Relaxed surfaces of CaBaSrCl2H4 (I4mm)

Miller indices refer to the conventional cell with roughly a = 4.1 Å, c = 19.8 Å. A slab's termination, or an adsorbate's site, needn't be the most stable one. Unless it was free, the lattice is the bulk crystal's, which may come from another functional.

A (001) slab (2 Ba, 2 Ca, 4 Cl, 8 H and 2 Sr atoms), relaxed in r2SCAN with the first 8 atoms held:
18
Lattice="4.1122 0 0 0 4.1122 0 0 0 33.6761" pbc="T T F"
H 2.056 0 12.965
H 0 2.056 12.965
Ba 2.056 2.056 14.581
Cl 0 0 15.765
Cl 2.056 2.056 17.911
Sr 0 0 18.913
H 2.056 0 20.351
H 0 2.056 20.351
Cl 0 0 7.83
Sr 2.056 2.056 8.919
H 2.056 0 10.339
H 0 2.056 10.339
Ca 0 0 11.633
Ca 2.056 2.056 21.649
H 2.056 0 22.974
H 0 2.056 22.974
Ba 0 0 24.599
Cl 2.056 2.056 25.796

A (110) slab (4 Ba, 4 Ca, 8 Cl, 16 H and 4 Sr atoms), relaxed in r2SCAN:
36
Lattice="5.8155 0 0 -2.9078 10.0115 0 0 0 27.4311" pbc="T T F"
H 4.993 1.084 8.183
H -0.721 9.606 8.808
Ba 2.949 2.306 9
Cl 2.761 6.927 9.02
Cl -0.14 4.217 9.211
Sr -0.153 7.278 9.537
Ca 2.917 9.79 9.723
H 1.393 1.271 10.832
H 4.297 1.217 10.882
H 1.321 8.63 10.979
H -1.538 8.585 11.106
Cl 2.832 4.053 12.021
Ba -0.071 2.96 12.187
Cl -0.101 6.155 12.31
Sr 2.789 7.153 12.315
Ca -0.083 9.978 12.342
H 1.378 1.328 13.707
H 4.286 1.328 13.724
H -1.555 8.627 13.737
H 1.353 8.627 13.694
Cl 2.807 6.155 15.121
Sr -0.119 7.153 15.116
Ca 2.825 9.978 15.089
Ba 2.837 2.96 15.244
Cl -0.075 4.053 15.41
H 1.37 8.585 16.325
H 1.389 1.217 16.549
H -1.586 8.63 16.452
H 4.301 1.271 16.599
Ca 0.009 9.79 17.708
Sr 2.755 7.278 17.894
Cl 2.767 4.217 18.22
Ba 0.041 2.306 18.431
Cl -0.147 6.927 18.411
H 2.187 9.606 18.623
H 2.085 1.084 19.248

A (103) slab (3 Ba, 3 Ca, 6 Cl, 12 H and 3 Sr atoms), relaxed in r2SCAN with the first 9 atoms held:
27
Lattice="4.1122 0 0 -2.0561 11.7591 0 0 0 25.6787" pbc="T T F"
Cl 0 1.344 11.401
H 2.056 9.641 11.683
H 0 6.327 12.056
Ba 0 11.016 12.531
Ca 2.056 7.416 12.728
Sr 0 4.024 13.052
H 0 8.563 13.434
H 2.056 5.248 13.807
Cl 2.056 2.093 14.278
Cl 0 3.69 7.888
H 2.056 11.707 8.29
H 0 8.399 8.664
Ba 2.056 1.511 8.897
Ca 2.056 9.617 9.354
Sr 0 6.114 9.611
H 0 10.759 9.96
H 2.056 7.314 10.257
Cl 2.056 4.243 10.825
Cl 2.056 10.842 14.862
H 2.056 7.561 15.256
H 0 4.185 15.479
Ca 2.056 5.237 16.125
Ba 0 8.867 16.119
Sr 0 1.856 16.594
H 0 6.401 16.929
H 2.056 3.237 17.23
Cl 0 11.699 17.649

A (107) slab (5 Ba, 5 Ca, 10 Cl, 20 H and 5 Sr atoms), relaxed in r2SCAN with the first 16 atoms held:
45
Lattice="4.1122 0 0 -2.0561 17.5322 0 0 0 27.5072" pbc="T T F"
H 0 4.778 12.411
Cl 2.056 9.753 12.36
Ba 0 7.389 12.563
Sr 2.056 14.926 12.596
H 2.056 17.435 12.603
Cl 0 12.667 12.949
H 2.056 3.091 13.585
Ca 2.056 0.634 13.654
H 0 15.748 13.777
Cl 2.056 6.377 14.709
H 0 1.403 14.759
Ba 0 4.013 14.911
Sr 2.056 11.55 14.945
H 2.056 14.06 14.951
Cl 0 9.291 15.297
H 0 17.247 15.933
H 0 6.464 7.935
Cl 2.056 1.907 8.092
Sr 0 4.084 8.207
H 2.056 9.642 8.907
H 2.056 4.89 9.127
Ca 2.056 7.382 9.13
Cl 2.056 13.135 10.014
H 0 8.096 10.086
Ba 0 10.898 10.127
Sr 0 0.738 10.316
H 0 3.225 10.37
Cl 0 16.171 10.571
H 2.056 6.406 11.24
H 2.056 1.63 11.434
Ca 2.056 3.993 11.46
Ca 0 14.785 15.923
H 0 12.423 16.113
Cl 2.056 2.846 17.013
H 2.056 15.482 17.135
H 2.056 10.756 17.225
Ba 0 0.602 17.276
Sr 2.056 8.108 17.35
Cl 0 6.071 17.576
Ca 0 11.364 18.182
H 0 13.842 18.302
H 0 9.172 18.487
H 2.056 12.117 19.466
Ba 2.056 14.632 19.494
Cl 0 16.966 19.535
